Relaxed surfaces of Y3ScO6 (Ia-3)

Miller indices refer to the conventional cell with roughly a = 10.4 Å. A slab's termination, or an adsorbate's site, needn't be the most stable one. Unless it was free, the lattice is the bulk crystal's, which may come from another functional.

A (111) slab (96 O, 16 Sc and 48 Y atoms), relaxed in r2SCAN+rVV10:
160
Lattice="14.7015 0 0 7.3507 12.7319 0 0 0 26.3599" pbc="T T F"
O 14.682 1.933 7.706
O 20.388 11.749 7.706
O 9.034 11.782 7.706
O 3.728 1.942 7.982
O 11.155 2.257 7.982
O 7.169 8.532 7.982
O 7.13 2.068 8.162
O 9.346 5.141 8.162
O 5.576 5.523 8.162
O 12.556 5.118 8.251
O 18.693 8.315 8.251
O 12.856 12.031 8.251
Sc 0 0 8.467
Y 9.175 2.925 8.476
Y 5.297 3.324 8.476
Y 7.581 6.483 8.476
Y 11.383 0.147 8.562
Y 1.787 2.8 8.562
Y 8.883 9.785 8.562
Sc 7.251 0.109 8.848
Y 13.075 3.016 8.763
Sc 10.982 6.225 8.848
Sc 3.82 6.398 8.848
Y 20.254 9.816 8.763
Y 10.775 12.632 8.763
Y 14.337 6.163 8.986
Y 16.897 9.335 8.986
Y 12.87 9.966 8.986
O 16.351 7.136 9.106
O 12.706 7.735 9.106
O 15.047 10.593 9.106
O 9.249 0.693 9.302
O 3.327 4.375 9.302
O 9.476 7.663 9.302
O 15.001 4.136 9.584
O 10.783 10.404 9.584
O 18.32 10.923 9.584
O 13.016 0.913 9.731
O 1.634 1.003 9.731
O 7.403 10.815 9.731
O 5.729 3.244 10.635
O 9.027 3.339 10.635
O 7.296 6.148 10.635
O 7.023 0.094 10.872
O 11.109 6.035 10.872
O 3.92 6.603 10.872
O 12.761 3.498 11.086
O 19.994 9.302 11.086
O 11.35 12.664 11.086
O 14.378 6.335 11.156
O 16.727 9.284 11.156
O 12.999 9.844 11.156
Y 8.947 1.203 11.472
Y 3.919 4.382 11.472
Y 9.186 7.147 11.472
Y 16.489 7.08 11.473
Y 12.589 7.644 11.473
Y 15.027 10.739 11.473
Sc 7.351 4.244 11.682
Sc 14.661 4.181 11.67
Sc 18.451 10.606 11.67
Sc 10.992 10.677 11.67
Y 2.092 0.895 11.87
Y 5.477 1.364 11.901
Y 12.88 1.365 11.87
Y 10.782 4.061 11.901
Y 5.794 7.307 11.901
Y 7.08 10.472 11.87
O 14.965 2.161 12.186
O 9.091 11.423 12.186
O 20.049 11.88 12.186
O 16.616 4.988 12.28
O 10.713 8.58 12.28
O 16.775 11.896 12.28
O 10.765 1.886 12.541
O 3.601 2.466 12.541
O 7.686 8.38 12.541
O 7.4 2.36 12.715
O 5.695 5.143 12.715
O 8.958 5.229 12.715
O 13.094 7.503 13.644
O 16.358 7.588 13.644
O 14.652 10.372 13.644
O 14.366 4.352 13.818
O 18.451 10.266 13.818
O 11.287 10.846 13.818
O 5.277 0.836 14.079
O 11.339 4.152 14.079
O 5.436 7.744 14.079
O 2.003 0.852 14.174
O 12.962 1.309 14.174
O 7.087 10.571 14.174
Y 14.973 2.259 14.49
Y 16.258 5.425 14.459
Y 11.271 8.671 14.459
Y 9.172 11.367 14.49
Y 16.576 11.368 14.459
Y 19.96 11.837 14.49
Sc 3.601 2.126 14.69
Sc 11.06 2.055 14.69
Sc 14.701 8.488 14.678
Sc 7.392 8.55 14.69
Y 7.025 1.993 14.886
Y 9.463 5.088 14.886
Y 12.867 5.585 14.888
Y 5.564 5.652 14.886
Y 18.133 8.35 14.888
Y 13.105 11.529 14.888
O 9.053 2.888 15.204
O 5.325 3.448 15.204
O 7.674 6.397 15.204
O 10.702 0.068 15.274
O 2.059 3.43 15.274
O 9.292 9.234 15.274
O 18.132 6.129 15.488
O 10.943 6.696 15.488
O 15.029 12.638 15.488
O 14.756 6.584 15.724
O 13.025 9.393 15.724
O 16.323 9.487 15.724
O 14.649 1.916 16.629
O 20.419 11.728 16.629
O 9.037 11.819 16.629
O 3.732 1.808 16.776
O 11.269 2.328 16.776
O 7.051 8.596 16.776
O 12.576 5.069 17.058
O 18.726 8.357 17.058
O 12.803 12.038 17.058
O 7.005 2.139 17.254
O 9.346 4.997 17.254
O 5.701 5.596 17.254
Y 9.182 2.766 17.374
Y 5.155 3.397 17.374
Y 7.715 6.569 17.374
Sc 18.232 6.334 17.512
Sc 11.071 6.507 17.512
Sc 14.802 12.623 17.512
Y 11.277 0.099 17.597
Y 1.798 2.916 17.597
Y 8.977 9.716 17.597
Y 13.17 2.947 17.798
Y 20.266 9.932 17.798
Y 10.669 12.585 17.798
Sc 0 0 17.892
Y 14.471 6.249 17.884
Y 16.756 9.408 17.884
Y 12.877 9.807 17.884
O 9.197 0.701 18.109
O 3.36 4.417 18.109
O 9.496 7.614 18.109
O 16.476 7.209 18.198
O 12.707 7.591 18.198
O 14.922 10.664 18.198
O 14.883 4.199 18.378
O 10.897 10.475 18.378
O 18.325 10.789 18.378
O 13.018 0.95 18.654
O 1.664 0.983 18.654
O 7.37 10.799 18.654

A (110) slab (48 O, 8 Sc and 24 Y atoms), relaxed in r2SCAN+rVV10 with the first 33 atoms held:
80
Lattice="9.0028 0 0 -3.0009 8.4879 0 0 0 28.7465" pbc="T T F"
Sc 1.5 2.122 11.648
O 6.634 6.029 11.587
Sc 4.501 6.366 11.648
O 2.368 6.703 11.709
O -0.632 1.901 11.909
Y -1.288 4.094 11.908
O 2.102 0.073 11.97
Y 1.713 5.155 13.225
O 3.999 5.097 13.322
O 5.103 7.67 13.261
O 5.103 0.746 13.387
Y 4.289 2.882 13.485
Y -1.713 7.126 13.485
O 2.003 2.938 13.584
O 6.474 3.347 13.648
Y 7.29 1.211 13.746
O -0.472 5.246 13.709
O -0.632 8.372 15.001
O 2.003 6.403 15.062
Y 4.289 6.516 15.062
Sc 4.501 0 15.323
O -0.472 2.345 15.262
Sc -1.5 4.244 15.323
O 6.474 6.143 15.384
O 6.634 0.116 15.645
Y 1.713 1.972 15.583
O 3.999 2.085 15.584
O 6.474 3.242 16.937
Y -1.288 7.277 16.9
O -0.472 5.14 16.998
O 3.999 5.55 17.062
Y 7.715 1.362 17.161
Y 1.713 5.606 17.161
O 5.439 4.149 7.69
O 8.057 2.133 7.787
O 3.379 1.676 7.949
Y 1.204 2.338 7.862
O 2.692 6.899 7.953
Sc 7.412 4.183 8.176
O 0.643 4.306 8.294
Y 4.773 6.154 8.251
Sc 1.492 8.457 8.254
O -1.982 6.214 8.356
Y 4.618 2.996 9.38
O 0.479 7.463 9.633
O 5.483 0.907 9.696
O 0.991 1.326 9.729
Y 1.725 5.597 9.696
Y 7.692 1.321 9.808
O 6.82 3.433 9.965
O 3.901 5.056 9.951
O 5.013 7.615 9.998
Y -1.731 7.545 10.054
O 0.902 4.189 11.301
O 3.619 2.35 11.365
Y 4.266 0.147 11.459
O 2.013 3.402 17.303
O 0.914 7.766 17.295
O 0.881 0.813 17.36
Y 4.274 3.343 17.389
Y 7.286 4.361 18.734
O 6.609 6.551 18.696
O 3.929 8.387 18.704
O 3.623 1.814 18.962
Sc 4.502 6.365 19.047
Sc 1.448 2.097 19.069
O -0.644 2.447 19.058
O 2.357 6.113 19.273
O 5.084 4.296 19.38
Y 1.704 8.357 19.352
O 0.974 0.733 20.448
Y 7.75 0.813 20.515
Y 4.211 2.89 20.71
O 2.114 3.42 20.682
O -0.852 5.024 20.653
Y -1.736 7.115 20.707
O 5.661 1.328 20.917
Y 1.193 5.372 20.926
O 5.03 7.121 20.912
O 0.479 7.44 20.899

A (111) slab (144 O, 24 Sc and 72 Y atoms), relaxed in r2SCAN+rVV10 with the first 80 atoms held:
240
Lattice="14.7015 0 0 7.3507 12.7319 0 0 0 32.3618" pbc="T T F"
O 13.088 7.486 13.652
O 16.376 7.591 13.652
O 14.641 10.387 13.652
O 14.379 4.36 13.812
O 18.438 10.273 13.812
O 11.287 10.831 13.812
O 5.289 0.818 14.078
O 11.348 4.171 14.078
O 5.415 7.742 14.078
O 2.001 0.853 14.178
O 12.962 1.306 14.178
O 7.09 10.573 14.178
Y 14.962 2.272 14.468
Y 16.279 5.455 14.468
Y 11.287 8.638 14.468
Y 9.188 11.37 14.468
Y 16.539 11.37 14.468
Y 19.954 11.821 14.468
Sc 3.675 2.122 14.68
Sc 11.026 2.122 14.68
Sc 7.351 8.488 14.68
Sc 14.701 8.488 14.68
Y 7.09 1.972 14.893
Y 9.449 5.155 14.893
Y 5.513 5.606 14.893
Y 12.864 5.606 14.893
Y 18.116 8.338 14.893
Y 13.124 11.521 14.893
O 9.09 2.938 15.183
O 5.35 3.391 15.183
O 7.612 6.403 15.183
O 10.704 0.073 15.282
O 2.062 3.426 15.282
O 9.287 9.234 15.282
O 18.116 6.145 15.548
O 10.965 6.703 15.548
O 15.024 12.616 15.548
O 14.762 6.589 15.709
O 13.027 9.384 15.709
O 16.315 9.49 15.709
O 14.641 1.899 16.653
O 20.438 11.73 16.653
O 9.026 11.835 16.653
O 3.736 1.785 16.813
O 11.287 2.343 16.813
O 7.029 8.604 16.813
O 12.64 5.062 17.079
O 18.699 8.415 17.079
O 12.766 11.986 17.079
O 7.09 2.085 17.179
O 9.351 5.097 17.179
O 5.611 5.55 17.179
Y 11.287 0.15 17.469
Y 1.838 2.882 17.469
Y 9.188 2.882 17.469
Y 5.253 3.333 17.469
Y 7.611 6.516 17.469
Y 8.928 9.699 17.469
Sc 0 0 17.681
Sc 7.351 0 17.681
Sc 3.675 6.366 17.681
Sc 11.026 6.366 17.681
Y 13.124 3.033 17.894
Y 14.441 6.216 17.894
Y 16.8 9.399 17.894
Y 12.864 9.85 17.894
Y 20.215 9.85 17.894
Y 10.766 12.581 17.894
O 16.441 7.182 18.184
O 12.701 7.634 18.184
O 14.963 10.647 18.184
O 9.287 0.746 18.283
O 3.353 4.316 18.283
O 9.412 7.67 18.283
O 15.024 4.128 18.549
O 10.765 10.389 18.549
O 18.316 10.947 18.549
O 13.027 0.897 18.71
O 1.614 1.002 18.71
O 7.412 10.833 18.71
O 14.68 1.931 7.712
O 20.391 11.748 7.712
O 9.033 11.785 7.712
O 3.727 1.939 7.984
O 11.159 2.258 7.984
O 7.166 8.535 7.984
O 7.131 2.067 8.154
O 9.346 5.142 8.154
O 12.559 5.118 8.249
O 5.575 5.522 8.154
O 18.692 8.318 8.249
O 12.854 12.028 8.249
Sc 0 0 8.475
Y 9.176 2.927 8.47
Y 5.297 3.322 8.47
Y 7.579 6.483 8.47
Y 11.384 0.147 8.562
Y 1.786 2.799 8.562
Y 8.882 9.785 8.562
Sc 7.251 0.11 8.84
Y 13.076 3.017 8.77
Sc 10.981 6.224 8.84
Sc 3.821 6.398 8.84
Y 20.252 9.816 8.77
Y 10.776 12.631 8.77
Y 14.338 6.163 8.985
Y 16.896 9.336 8.985
Y 12.87 9.965 8.985
O 16.351 7.138 9.105
O 12.708 7.735 9.105
O 15.046 10.591 9.105
O 9.249 0.692 9.291
O 3.325 4.376 9.291
O 9.478 7.664 9.291
O 15.003 4.138 9.586
O 10.783 10.402 9.586
O 18.318 10.924 9.586
O 13.013 0.913 9.738
O 1.635 1.006 9.738
O 7.404 10.813 9.738
O 5.727 3.238 10.626
O 9.034 3.341 10.626
O 7.291 6.153 10.626
O 7.026 0.093 10.863
O 11.108 6.038 10.863
O 3.918 6.601 10.863
O 12.761 3.501 11.092
O 19.99 9.301 11.092
O 11.353 12.662 11.092
O 14.382 6.338 11.158
O 16.723 9.286 11.158
O 13 9.84 11.158
Y 8.952 1.205 11.463
Y 3.918 4.377 11.463
Y 16.493 7.081 11.471
Y 9.182 7.15 11.463
Y 12.587 7.639 11.471
Y 15.024 10.743 11.471
Sc 7.351 4.244 11.682
Sc 14.662 4.192 11.675
Sc 18.442 10.602 11.675
Sc 11 10.67 11.675
Y 2.099 0.896 11.876
Y 5.49 1.363 11.901
Y 12.876 1.37 11.876
Y 10.776 4.073 11.901
Y 5.786 7.296 11.901
Y 7.077 10.466 11.876
O 14.966 2.163 12.189
O 9.092 11.421 12.189
O 20.047 11.88 12.189
O 16.624 4.993 12.283
O 10.714 8.57 12.283
O 16.767 11.9 12.283
O 10.761 1.897 12.554
O 3.613 2.464 12.554
O 7.678 8.371 12.554
O 7.413 2.352 12.696
O 5.681 5.136 12.696
O 8.958 5.244 12.696
O 5.743 3.244 19.666
O 9.02 3.352 19.666
O 7.288 6.136 19.666
O 7.023 0.117 19.808
O 11.088 6.024 19.808
O 3.941 6.591 19.808
O 12.779 3.495 20.079
O 19.987 9.32 20.079
O 11.339 12.649 20.079
O 14.437 6.325 20.173
O 16.707 9.34 20.173
O 12.961 9.799 20.173
Y 8.915 1.192 20.461
Y 3.925 4.415 20.461
Y 9.212 7.125 20.461
Y 16.527 7.118 20.486
Y 12.602 7.592 20.486
Y 14.975 10.754 20.486
Sc 7.351 4.244 20.68
Sc 14.741 4.296 20.687
Sc 11.052 10.55 20.687
Sc 18.312 10.618 20.687
Y 2.114 0.848 20.89
Y 5.52 1.338 20.899
Y 12.91 1.407 20.89
Y 10.783 4.111 20.899
Y 5.75 7.283 20.899
Y 7.028 10.477 20.89
O 15.021 2.15 21.204
O 9.053 11.38 21.204
O 20.031 11.934 21.204
O 16.642 4.986 21.27
O 10.699 8.558 21.27
O 16.764 11.919 21.27
O 10.783 1.887 21.499
O 3.593 2.45 21.499
O 7.676 8.395 21.499
O 7.41 2.334 21.735
O 5.667 5.147 21.735
O 8.975 5.25 21.735
O 13.066 7.482 22.624
O 16.39 7.575 22.624
O 14.648 10.407 22.624
O 14.4 4.35 22.775
O 18.436 10.295 22.775
O 11.269 10.818 22.775
O 5.224 0.824 23.07
O 11.376 4.112 23.07
O 5.452 7.796 23.07
O 1.994 0.753 23.257
O 13.052 1.35 23.257
O 7.006 10.629 23.257
Y 15.065 2.325 23.377
Y 9.182 11.255 23.377
Y 19.857 11.884 23.377
Sc 10.881 2.09 23.521
Sc 3.72 2.264 23.521
Sc 7.451 8.378 23.521
Y 16.327 5.471 23.592
Y 11.276 8.589 23.592
Y 16.501 11.404 23.592
Y 12.915 5.688 23.8
Y 18.019 8.341 23.8
Y 13.17 11.435 23.8
Y 7.123 2.005 23.892
Y 9.404 5.166 23.892
Y 5.525 5.561 23.892
Sc 14.701 8.488 23.887
O 10.711 0.17 24.113
O 2.142 3.37 24.113
O 9.198 9.191 24.113
O 9.126 2.966 24.208
O 5.356 3.346 24.208
O 7.57 6.421 24.208
O 18.244 6.23 24.378
O 10.975 6.549 24.378
O 14.886 12.685 24.378
O 14.723 6.557 24.65
O 13.019 9.435 24.65
O 16.363 9.472 24.65
